Relaxed structures from a DFT study of the reaction NH2* → NH* + H* (decomposition of an adsorbed fragment; the group's H moves to a surface Si atom that is two bonds from its site) at two neighbouring atoms of a step's edge (Si-NH2 and bare Si) on otherwise H-covered 4H-SiC(000-1) with bilayer steps

They can include metastable forms and reference structures, such as a clean host or a free molecule. Learned potentials proposed many of the starting structures, and made any amorphous part.

A slab (C80H72NSi80, net moment 1 μB), relaxed in r2SCAN+rVV10 with the first 96 atoms held:
233
Lattice="12.2996 0 0 0 21.3035 0 0 0 20" pbc="T T F"
H 0 0 6
H 3.075 0 6
H 6.15 0 6
H 9.225 0 6
H 1.537 2.663 6
H 4.612 2.663 6
H 7.687 2.663 6
H 10.762 2.663 6
H 0 5.326 6
H 3.075 5.326 6
H 6.15 5.326 6
H 9.225 5.326 6
H 1.537 7.989 6
H 4.612 7.989 6
H 7.687 7.989 6
H 10.762 7.989 6
H 0 10.652 6
H 3.075 10.652 6
H 6.15 10.652 6
H 9.225 10.652 6
H 1.537 13.315 6
H 4.612 13.315 6
H 7.687 13.315 6
H 10.762 13.315 6
H 0 15.978 6
H 3.075 15.978 6
H 6.15 15.978 6
H 9.225 15.978 6
H 1.537 18.641 6
H 4.612 18.641 6
H 7.687 18.641 6
H 10.762 18.641 6
Si 0 0 7.49
Si 3.075 0 7.49
Si 6.15 0 7.49
Si 9.225 0 7.49
Si 1.537 2.663 7.49
Si 4.612 2.663 7.49
Si 7.687 2.663 7.49
Si 10.762 2.663 7.49
Si 0 5.326 7.49
Si 3.075 5.326 7.49
Si 6.15 5.326 7.49
Si 9.225 5.326 7.49
Si 1.537 7.989 7.49
Si 4.612 7.989 7.49
Si 7.687 7.989 7.49
Si 10.762 7.989 7.49
Si 0 10.652 7.49
Si 3.075 10.652 7.49
Si 6.15 10.652 7.49
Si 9.225 10.652 7.49
Si 1.537 13.315 7.49
Si 4.612 13.315 7.49
Si 7.687 13.315 7.49
Si 10.762 13.315 7.49
Si 0 15.978 7.49
Si 3.075 15.978 7.49
Si 6.15 15.978 7.49
Si 9.225 15.978 7.49
Si 1.537 18.641 7.49
Si 4.612 18.641 7.49
Si 7.687 18.641 7.49
Si 10.762 18.641 7.49
C 0 1.775 8.117
C 3.075 1.775 8.117
C 6.15 1.775 8.117
C 9.225 1.775 8.117
C 1.537 4.438 8.117
C 4.612 4.438 8.117
C 7.687 4.438 8.117
C 10.762 4.438 8.117
C 0 7.101 8.117
C 3.075 7.101 8.117
C 6.15 7.101 8.117
C 9.225 7.101 8.117
C 1.537 9.764 8.117
C 4.612 9.764 8.117
C 7.687 9.764 8.117
C 10.762 9.764 8.117
C 0 12.427 8.117
C 3.075 12.427 8.117
C 6.15 12.427 8.117
C 9.225 12.427 8.117
C 1.537 15.09 8.117
C 4.612 15.09 8.117
C 7.687 15.09 8.117
C 10.762 15.09 8.117
C 0 17.753 8.117
C 3.075 17.753 8.117
C 6.15 17.753 8.117
C 9.225 17.753 8.117
C 1.537 20.416 8.117
C 4.612 20.416 8.117
C 7.687 20.416 8.117
C 10.762 20.416 8.117
Si 0 1.779 10.002
Si 3.075 1.778 10.002
Si 6.15 1.779 10.002
Si 9.225 1.778 10.002
Si 1.538 4.442 9.999
Si 4.611 4.44 9.996
Si 7.688 4.439 9.995
Si 10.763 4.441 9.998
Si 0 7.104 10
Si 3.074 7.105 9.997
Si 6.149 7.106 10.008
Si 9.226 7.104 9.997
Si 1.535 9.763 9.998
Si 4.621 9.758 10.006
Si 7.682 9.756 10.007
Si 10.762 9.761 9.999
Si -0.001 12.423 9.999
Si 3.075 12.421 9.998
Si 6.15 12.423 9.997
Si 9.224 12.422 9.998
Si 1.538 15.088 10.008
Si 4.612 15.089 10.008
Si 7.687 15.089 10.008
Si 10.762 15.089 10.008
Si 0 17.746 10.014
Si 3.075 17.747 10.014
Si 6.15 17.747 10.014
Si 9.225 17.747 10.014
Si 1.537 20.422 9.986
Si 4.612 20.422 9.986
Si 7.687 20.422 9.986
Si 10.762 20.422 9.986
C 1.537 0.888 10.59
C 4.612 0.889 10.591
C 7.687 0.889 10.591
C 10.762 0.889 10.591
C 0 3.555 10.591
C 3.075 3.554 10.591
C 6.15 3.555 10.59
C 9.225 3.554 10.591
C 1.538 6.218 10.583
C 4.607 6.214 10.574
C 7.691 6.213 10.573
C 10.763 6.216 10.582
C 0 8.874 10.632
C 3.074 8.88 10.622
C 9.226 8.874 10.631
C 1.537 11.533 10.631
C 4.613 11.534 10.628
C 7.687 11.534 10.627
C 10.762 11.533 10.63
C 0 14.195 10.629
C 3.075 14.194 10.628
C 6.15 14.195 10.628
C 9.225 14.195 10.628
C 0 19.537 10.567
C 3.075 19.537 10.567
C 6.15 19.537 10.567
C 9.225 19.537 10.567
C 6.15 8.867 10.667
C 1.537 16.866 10.664
C 4.612 16.866 10.664
C 7.687 16.867 10.664
C 10.762 16.867 10.664
H 1.537 0.883 11.692
H 4.612 0.883 11.692
H 7.687 0.883 11.692
H 10.762 0.883 11.692
H 0 3.558 11.693
H 3.075 3.557 11.692
H 6.15 3.558 11.692
H 9.225 3.557 11.692
H 1.545 6.212 11.684
H 4.599 6.203 11.672
H 7.694 6.192 11.67
H 10.763 6.201 11.682
H 0 19.584 11.661
H 3.075 19.584 11.661
H 6.15 19.584 11.661
H 9.225 19.584 11.661
Si 3.075 8.881 12.5
Si 9.226 8.878 12.508
Si 12.295 8.866 12.512
Si 1.538 11.517 12.519
Si 4.61 11.521 12.514
Si 7.689 11.521 12.515
Si 10.762 11.519 12.52
Si 0 14.175 12.517
Si 3.074 14.174 12.516
Si 6.15 14.175 12.516
Si 9.225 14.176 12.516
Si 6.152 8.865 12.576
Si 1.537 16.844 12.564
Si 4.612 16.843 12.564
Si 7.687 16.844 12.564
Si 10.762 16.844 12.564
H 9.228 7.473 13.036
H 12.288 7.464 13.037
C 1.53 9.732 13.126
C 4.609 9.745 13.126
C 7.697 9.748 13.12
C 10.763 9.738 13.12
C 0 12.399 13.118
C 3.074 12.398 13.116
C 6.15 12.399 13.115
C 9.225 12.401 13.115
C 1.537 15.051 13.115
C 4.612 15.05 13.115
C 7.687 15.051 13.115
C 10.762 15.052 13.115
C 0 17.602 13.313
C 3.075 17.601 13.313
C 6.149 17.601 13.313
C 9.225 17.602 13.313
H 0.001 18.693 13.301
H 3.075 18.692 13.301
H 6.149 18.692 13.3
H 9.225 18.692 13.301
N 6.144 7.378 13.447
H 6.967 6.813 13.579
H 5.295 6.859 13.601
H 1.533 9.736 14.224
H 10.761 9.739 14.22
H 4.599 9.756 14.224
H 7.706 9.755 14.219
H 0 12.406 14.218
H 3.077 12.406 14.216
H 6.15 12.404 14.215
H 9.222 12.407 14.215
H 1.538 15.039 14.216
H 4.612 15.038 14.215
H 7.687 15.039 14.215
H 10.762 15.04 14.216
H 0 17.301 14.369
H 3.075 17.301 14.37
H 6.15 17.301 14.37
H 9.225 17.301 14.369
